Relaxed point defects in NdZnAsO (P4/nmm)

Each is one defect in a periodic cell, named by the atoms that it adds and removes. Nearby atoms may have rearranged, and its site needn't be the most stable one. Unless it was free, the lattice is the bulk crystal's, which may come from another functional.

Nd in place of one Zn atom (As16Nd17O16Zn15, charge +1), loosely relaxed in r2SCAN:
64
Lattice="-8.0774 -8.0774 0 8.0774 -8.0774 0 0 -8.0774 9.0452" pbc="T T T"
O -1.004 -15.143 0.011
O 1.019 -13.126 0.003
O -7.059 -9.081 0.003
O -3.043 -9.082 0.01
O -5.052 -7.066 0.018
O -1.012 -7.065 0.029
O -3.043 -5.049 0.01
Nd 0.979 -15.142 1.145
Nd -3.014 -7.066 1.145
Nd -3.036 -11.126 1.153
Nd 1.009 -11.083 1.155
Nd 5.04 -11.083 1.154
Nd 1.018 -7.065 1.176
Nd 5.034 -7.065 1.165
Nd 1.009 -3.048 1.153
As -1.036 -17.177 2.924
As -1.034 -13.107 2.923
As 3.03 -12.89 2.938
As -5.051 -9.325 2.935
As -0.981 -9.1 2.927
As -0.979 -5.031 2.924
As -5.041 -13.141 2.969
As 3.039 -9.069 2.969
Zn -1.101 -15.141 4.445
Zn -0.921 -7.065 4.445
Zn 0.892 -17.289 4.515
Zn -3.029 -17.152 4.518
Nd 3.024 -15.139 4.475
Zn -3.029 -13.134 4.516
Zn 0.89 -12.996 4.519
Zn 5.173 -12.998 4.511
Zn -1.012 -11.103 4.521
Zn 7.068 -11.105 4.52
Zn -2.908 -9.211 4.514
Zn 1.022 -9.072 4.51
Zn 3.029 -7.067 4.522
Zn 1.022 -5.06 4.51
Zn -5.045 -11.212 4.642
Zn 3.032 -11.001 4.639
As 0.983 -19.207 6.117
As -3.04 -15.143 6.088
As 0.824 -15.14 6.121
As 5.231 -15.142 6.114
As -2.997 -11.133 6.123
As 0.98 -11.074 6.117
As 5.08 -11.079 6.121
As 1.022 -7.067 6.084
Nd -0.993 -21.197 7.872
Nd -5.048 -17.152 7.868
Nd -1.026 -17.157 7.877
Nd 3.028 -17.171 7.882
Nd -5.049 -13.135 7.868
Nd -1.026 -13.129 7.877
Nd 3.027 -13.115 7.882
Nd -0.993 -9.088 7.871
O -1.01 -19.179 9.042
O 3.027 -19.176 9.011
O 1.01 -17.146 9.03
O 5.043 -17.149 9.027
O 3.027 -15.143 9.035
O 1.009 -13.139 9.029
O 5.043 -13.137 9.027
O -1.011 -11.106 9.042
O 3.027 -11.11 9.01

Zn in place of one O atom (As16Nd16O15Zn17, charge +2), loosely relaxed in r2SCAN:
64
Lattice="-8.0774 -8.0774 0 8.0774 -8.0774 0 0 -8.0774 9.0452" pbc="T T T"
O -3.039 -13.117 0.016
O -1.041 -11.07 0.013
O 2.997 -11.047 0.008
O 0.988 -9.062 0.032
O 5.038 -9.091 0.021
O 3.035 -7.068 0.05
O 0.984 -5.073 0.029
O -1.044 -3.062 0.015
O -1.052 -7.067 0.147
Nd 1.039 -15.147 1.082
Nd -3.076 -11.057 1.148
Nd 0.978 -11.087 1.194
Nd 5.007 -11.142 1.165
Nd 1.034 -7.066 1.24
Nd 5.068 -7.063 1.202
Nd 0.977 -3.052 1.197
Nd -2.781 -7.045 1.72
As -1.013 -17.145 2.948
As 3.035 -13.163 2.924
As -1.014 -13.14 2.944
As -5.039 -9.037 2.919
As -5.061 -13.104 2.965
As -0.994 -9.113 3.015
As 3.022 -9.099 2.969
As -0.994 -5.016 3.026
Zn -1.034 -19.131 4.546
Zn 1.022 -17.114 4.477
Zn -0.955 -15.141 4.505
Zn 1.017 -13.175 4.477
Zn -3.047 -13.09 4.491
Zn 5.028 -13.117 4.549
Zn -1.041 -11.153 4.535
Zn -5.07 -11.059 4.494
Zn 3.01 -11.144 4.496
Zn -3.047 -9.086 4.546
Zn 1.034 -9.102 4.548
Zn 5.035 -9.114 4.498
Zn 2.993 -7.061 4.512
Zn 3.018 -15.141 4.568
Zn -7.042 -13.108 4.553
Zn -0.96 -7.07 4.636
As -3.024 -15.141 6.022
As 0.972 -19.117 6.061
As 0.999 -15.145 6.108
As 5.048 -15.143 6.101
As 0.964 -11.174 6.053
As -3.057 -11.085 6.082
As 5.023 -11.123 6.082
As 1.043 -7.068 6.137
Nd -5.194 -17.48 7.647
Nd -5.179 -12.822 7.668
Nd -1.046 -21.187 7.883
Nd -1.033 -17.12 7.922
Nd 3.013 -17.105 7.886
Nd -1.035 -13.167 7.924
Nd 3.013 -13.188 7.886
Nd -1.051 -9.102 7.879
Zn -3.964 -15.166 8.33
O -0.997 -23.223 9.039
O 1.032 -21.192 9.015
O -3.133 -17.061 8.994
O -3.125 -13.231 9.02
O 2.987 -11.165 9.043
O 1.027 -9.102 9.011

Zn in place of one As atom (As15Nd16O16Zn17, charge -3), relaxed in r2SCAN:
64
Lattice="-8.0774 -8.0774 0 8.0774 -8.0774 0 0 -8.0774 9.0452" pbc="T T T"
O -0.991 -15.144 0.017
O 1.009 -13.145 0.012
O -7.068 -9.066 0.012
O 1.009 -9.113 0.046
O -5.065 -7.067 0.014
O -1.04 -7.067 0.042
O 1.008 -5.023 0.047
O 3.055 -7.068 0.055
Nd -3.037 -11.106 1.125
Nd 5.042 -11.105 1.128
Nd 1.008 -11.127 1.187
Nd -3.053 -7.067 1.193
Nd 1.007 -7.068 1.151
Nd 5.066 -7.069 1.19
Nd 1.008 -3.006 1.186
Nd 1.009 -15.145 1.26
As -1.04 -17.212 2.901
As -1.04 -13.079 2.901
As 3.073 -13.071 2.886
As -5.001 -9.144 2.888
As -0.994 -5.063 2.95
As -5.056 -13.141 2.953
As -0.997 -9.074 2.95
As 3.024 -9.073 2.955
Zn -0.985 -19.162 4.499
Zn -2.993 -17.141 4.474
Zn -2.997 -13.149 4.469
Zn 5.022 -13.143 4.468
Zn -5.074 -11.082 4.499
Zn -0.991 -11.126 4.498
Zn 3.005 -11.13 4.498
Zn -3.056 -9.068 4.472
Zn 1.012 -9.068 4.504
Zn -1.003 -7.067 4.535
Zn 3.006 -7.068 4.538
Zn 1.013 -5.068 4.502
Zn 1.023 -16.999 4.661
Zn -0.84 -15.146 4.729
Zn 2.854 -15.133 4.706
Zn 1.011 -13.284 4.671
As 1.011 -19.249 6.071
As -3.083 -15.143 6.058
As 5.085 -15.143 6.051
As -3.03 -11.106 6.053
As 5.05 -11.11 6.052
As 1.007 -11.041 6.069
As 0.997 -7.067 6.1
Zn 1.015 -15.147 6.295
Nd -0.96 -17.121 7.827
Nd 2.986 -17.119 7.826
Nd -0.96 -13.169 7.825
Nd 2.984 -13.171 7.827
Nd -1.003 -21.207 7.862
Nd -5.05 -17.16 7.862
Nd -5.052 -13.131 7.861
Nd -1.002 -9.082 7.864
O -0.995 -19.18 9.008
O 3.018 -19.179 9.001
O -3.025 -17.149 9.005
O 5.045 -17.148 9.005
O -3.026 -13.139 9.004
O 5.044 -13.142 9.005
O -0.996 -11.111 9.007
O 3.017 -11.111 9

Zn in place of one Nd atom (As16Nd15O16Zn17, charge -1), loosely relaxed in r2SCAN:
64
Lattice="-8.0774 -8.0774 0 8.0774 -8.0774 0 0 -8.0774 9.0452" pbc="T T T"
O -3.025 -13.122 0.018
O -5.044 -11.103 0.025
O -1.007 -11.105 0.02
O 3.033 -11.105 0.024
O -3.028 -9.084 0.019
O 5.051 -9.086 0.018
O -3.028 -5.046 0.019
O -1.008 -3.026 0.021
O 1.011 -9.095 0.054
O -1.016 -7.064 0.055
O 3.043 -7.064 0.056
O 1.011 -5.036 0.053
Zn 1.011 -15.146 0.262
Nd 1.01 -11.185 1.185
Nd -3.029 -11.104 1.207
Nd 5.047 -11.103 1.207
Nd -3.111 -7.065 1.186
Nd 1.011 -7.065 1.224
Nd 5.129 -7.065 1.186
Nd 1.009 -2.947 1.185
As -1.022 -17.174 2.973
As -5.035 -13.117 2.987
As -1.021 -13.113 2.977
As 3.049 -13.112 2.973
As -5.027 -9.098 2.97
As -1.012 -9.091 2.988
As 3.046 -9.092 2.985
As -1.011 -5.04 2.992
Zn -3.007 -17.181 4.534
Zn 1.016 -17.146 4.472
Zn -5.026 -15.144 4.544
Zn -0.999 -15.145 4.509
Zn 3.009 -15.146 4.501
Zn -7.059 -13.103 4.523
Zn -3.01 -13.105 4.536
Zn 1.016 -13.141 4.478
Zn 5.037 -13.103 4.534
Zn -3.042 -9.105 4.531
Zn 1.02 -9.106 4.514
Zn -1.034 -7.067 4.549
Zn -1.032 -19.162 4.556
Zn -5.029 -11.085 4.553
Zn -1.032 -11.124 4.556
Zn 3.051 -11.124 4.554
As 1.008 -19.161 6.095
As -3.012 -15.144 6.102
As 1.007 -15.145 6.093
As 5.022 -15.142 6.097
As 1.011 -11.12 6.094
As 1.01 -7.068 6.078
As -3.033 -11.104 6.15
As 5.047 -11.103 6.151
Nd -1.03 -21.175 7.845
Nd -5.017 -17.189 7.847
Nd -5.018 -13.098 7.847
Nd -1.031 -9.112 7.845
Nd -0.995 -17.152 7.908
Nd 3.024 -17.152 7.908
Nd -0.996 -13.131 7.906
Nd 3.024 -13.131 7.908
O 1.012 -21.216 8.977
O -5.064 -15.144 8.984
O 7.084 -15.144 8.978
O 1.011 -9.074 8.975

One O vacancy (As32Nd32O31Zn32, charge +2), relaxed in r2SCAN:
127
Lattice="8.0774 8.0774 -9.0452 8.0774 -8.0774 -9.0452 -8.0774 8.0774 -9.0452" pbc="T T T"
As 7.055 7.065 -24.166
Zn 7.086 5.028 -22.626
Zn 5.035 7.084 -22.6
Zn 5.035 11.092 -22.601
As 5.053 5.061 -21.059
As 9.093 5.059 -21.062
As 5.045 9.088 -21.038
Nd 3.029 3.207 -19.448
Nd 7.042 3.002 -19.268
Nd 11.107 3.033 -19.287
Nd 3.03 7.101 -19.269
Nd 7.054 7.058 -19.257
Nd 3.03 11.075 -19.269
O 7.075 1.01 -18.056
O 11.107 1.01 -18.106
O 15.139 1.01 -18.056
O 1.147 2.893 -18.087
O 4.911 2.893 -18.087
O 9.076 3.022 -18.111
O 7.022 5.002 -18.09
O 11.107 5.038 -18.089
O 3.029 5.055 -18.126
O 1.018 7.056 -18.067
O 5.042 7.055 -18.067
O 9.073 7.052 -18.09
O 3.03 9.087 -18.077
O 7.059 9.087 -18.095
O 1.018 11.12 -18.067
O 3.03 13.119 -18.126
Nd 9.12 1.01 -16.911
Nd 13.094 1.01 -16.911
Nd 1.036 5.022 -16.91
Nd 5.023 5.021 -16.911
Nd 9.079 5.034 -16.924
Nd 1.006 9.087 -16.894
Nd 5.053 9.087 -16.894
Nd 1.036 13.153 -16.91
Nd 0.834 1.01 -16.726
Nd 5.224 1.01 -16.726
As 3.031 -0.955 -15.17
As 3.031 2.974 -15.17
As 7.081 -1.013 -15.121
As 11.108 -1.008 -15.138
As -1.023 3.031 -15.121
As 7.082 3.031 -15.121
As 11.108 3.026 -15.139
As -1.02 7.077 -15.122
As 3.03 7.061 -15.137
As 7.08 7.076 -15.122
As -1.019 11.096 -15.122
As 3.03 11.113 -15.137
Zn 7.05 -3.05 -13.58
Zn 3.029 -3.02 -13.602
Zn 11.107 -3.031 -13.607
Zn 1.018 -0.998 -13.553
Zn 5.043 -0.999 -13.55
Zn 9.103 -0.993 -13.557
Zn 11.107 1.01 -13.581
Zn 1.018 3.019 -13.553
Zn 5.043 3.02 -13.551
Zn 9.103 3.014 -13.558
Zn 3.029 5.039 -13.603
Zn -0.991 5.069 -13.581
Zn 7.05 5.069 -13.58
Zn -3.036 7.081 -13.557
Zn 1.014 7.074 -13.555
Zn 5.047 7.073 -13.555
Zn -1.017 9.087 -13.555
Zn 3.029 9.087 -13.579
Zn -3.035 11.094 -13.557
Zn 1.014 11.103 -13.555
Zn 5.047 11.102 -13.554
Zn -1.01 1.01 -13.547
Zn 3.03 1.01 -13.538
Zn 7.069 1.01 -13.547
As 5.044 -3.019 -12.016
As 9.083 -3.016 -12.015
As 1.007 1.011 -11.989
As 5.053 1.011 -11.989
As 9.091 1.011 -11.994
As -3.024 5.037 -12.014
As 1.016 5.04 -12.017
As 5.044 5.041 -12.016
As 9.083 5.037 -12.015
As -3.077 9.088 -11.962
As 1.004 9.088 -11.997
As 5.055 9.088 -11.997
Nd -5.048 6.891 -10.403
Nd 7.095 -5.075 -10.223
Nd 3.03 -1.016 -10.217
Nd 7.084 -1.019 -10.212
Nd -1.023 3.039 -10.212
Nd 3.03 3.036 -10.217
Nd 7.084 3.04 -10.212
Nd -1.035 7.095 -10.223
Nd 3.03 7.064 -10.242
Nd 7.095 7.096 -10.223
O 5.061 -5.055 -9.066
O 7.078 1.01 -9.051
O 0.999 7.075 -9.066
O 5.061 7.076 -9.066
O 7.115 -3.076 -9.045
O 5.065 -1.025 -9.045
O 3.03 1.01 -9.047
O -3.035 3.042 -9.022
O 0.996 3.046 -9.045
O 5.065 3.046 -9.045
O -1.055 5.095 -9.045
O 3.03 5.058 -9.044
O 7.115 5.095 -9.045
O -6.93 7.205 -9.042
O -3.166 7.205 -9.042
Nd 5.057 -3.044 -7.879
Nd 1.004 1.01 -7.875
Nd 5.055 1.01 -7.876
Nd -3.054 5.075 -7.865
Nd 1.002 5.063 -7.878
Nd 5.057 5.063 -7.878
As 3.031 -1.012 -6.098
As -0.998 3.019 -6.077
As 3.031 3.03 -6.098
Zn 3.029 -3.027 -4.562
Zn 3.03 1.009 -4.564
Zn 1.02 -0.997 -4.513
Zn -1.003 1.01 -4.51
Zn 1.02 3.018 -4.514
As 1.058 1.011 -2.919

Zn in place of one As atom (As31Nd32O32Zn33, charge +2, atomic moments summing to 0.5 μB), relaxed in r2SCAN:
128
Lattice="8.0774 8.0774 -9.0452 8.0774 -8.0774 -9.0452 -8.0774 8.0774 -9.0452" pbc="T T T"
As 7.102 7.069 -24.101
Zn 6.915 9.091 -22.683
Zn 7.045 4.982 -22.593
Zn 11.13 4.981 -22.591
Zn 5.005 7.025 -22.59
Zn 5.002 11.151 -22.589
Zn 9.09 6.922 -22.532
As 5.044 9.088 -21.06
As 5.028 5.023 -21.046
As 9.087 4.977 -21.019
Nd 3.024 3.023 -19.26
Nd 7.058 3.016 -19.265
Nd 11.115 3.016 -19.265
Nd 3.02 7.049 -19.259
Nd 7.032 7.014 -19.299
Nd 3.02 11.125 -19.259
O 3.027 1.01 -18.067
O 7.063 1.01 -18.08
O 11.111 1.01 -18.081
O 1.01 3.027 -18.07
O 5.04 3.027 -18.068
O 9.087 3.027 -18.088
O 3.027 5.041 -18.071
O 7.058 5.041 -18.092
O 1.01 7.064 -18.087
O 5.049 7.059 -18.101
O 3.031 9.087 -18.106
O 1.01 11.111 -18.087
Nd 1.011 1.01 -16.898
Nd 5.052 1.01 -16.905
Nd 9.087 1.01 -16.911
Nd 13.122 1.01 -16.906
Nd 1.009 5.051 -16.901
Nd 5.052 5.053 -16.905
Nd 9.087 5.058 -16.938
Nd 1.011 9.087 -16.914
Nd 5.061 9.087 -16.942
Nd 1.009 13.123 -16.901
As 7.08 7.08 -15.161
As 3.002 -1.013 -15.058
As 7.07 -1.026 -15.137
As 11.109 -1.027 -15.139
As -0.982 3.033 -15.061
As 2.996 3.028 -15.054
As 7.067 3.044 -15.137
As 11.107 3.043 -15.139
As -1.017 7.077 -15.139
As 3.037 7.073 -15.138
As -1.017 11.098 -15.139
As 3.037 11.098 -15.138
Zn 7.086 -3.062 -13.588
Zn 11.09 -3.062 -13.589
Zn 9.09 -1.038 -13.552
Zn 3.19 1.007 -13.641
Zn 7.095 1.009 -13.643
Zn 11.083 1.008 -13.647
Zn 9.088 3.058 -13.552
Zn 7.085 5.081 -13.588
Zn -3.053 7.093 -13.574
Zn 1.009 7.111 -13.576
Zn 5.072 7.091 -13.573
Zn -1.024 9.087 -13.565
Zn 3.042 9.086 -13.565
Zn -3.053 11.083 -13.574
Zn 1.01 11.062 -13.577
Zn 5.099 -1.054 -13.541
Zn 5.096 3.074 -13.539
Zn 1.002 3.173 -13.487
Zn -1.034 5.116 -13.548
Zn 3.051 5.113 -13.545
Zn 1.014 1.009 -12.268
As 5.07 -3.056 -11.998
As 9.088 -3.044 -12.005
As 5.056 1.01 -12.013
As 9.089 1.01 -12.03
As -3.05 5.075 -12
As 1.009 5.118 -11.973
As 5.07 5.076 -11.997
As 9.088 5.064 -12.005
As -3.043 9.088 -12.002
As 1.009 9.087 -11.992
As 5.062 9.087 -12.002
Nd 3.064 -1.062 -10.254
Nd -1.045 3.082 -10.254
Nd 3.064 3.082 -10.254
Nd 7.073 -5.054 -10.215
Nd 7.077 -1.027 -10.215
Nd 7.077 3.047 -10.214
Nd -5.053 7.074 -10.215
Nd -1.019 7.081 -10.22
Nd 3.038 7.081 -10.219
Nd 7.073 7.074 -10.215
O -1 1.009 -9.154
O 3.018 1.01 -9.154
O 1.009 -1.007 -9.138
O 5.048 -1.018 -9.056
O 7.067 1.01 -9.061
O -3.029 3.038 -9.056
O 1.01 3.026 -9.139
O 5.048 3.039 -9.056
O 7.071 -7.068 -9.021
O 5.057 -5.051 -9.024
O 3.038 -3.036 -9.047
O 7.07 -3.036 -9.028
O -5.05 5.056 -9.026
O -1.019 5.055 -9.047
O 3.039 5.055 -9.046
O 7.07 5.055 -9.026
O -7.067 7.07 -9.025
O -3.037 7.07 -9.023
O 1.01 7.07 -9.043
O 5.057 7.071 -9.022
Nd 5.046 -3.024 -7.861
Nd 1.009 1.009 -7.944
Nd 5.035 1.01 -7.9
Nd -3.025 5.043 -7.86
Nd 1.01 5.038 -7.893
Nd 5.046 5.044 -7.859
As 3.017 -0.996 -6.116
As -0.998 3.015 -6.117
As 3.017 3.014 -6.116
Zn 3.012 -2.997 -4.544
Zn 1.01 -0.989 -4.521
Zn -0.999 1.009 -4.547
Zn 3.017 1.009 -4.544
Zn -3.005 3.006 -4.528
Zn 1.01 3.009 -4.521
As 1.008 1.01 -2.955
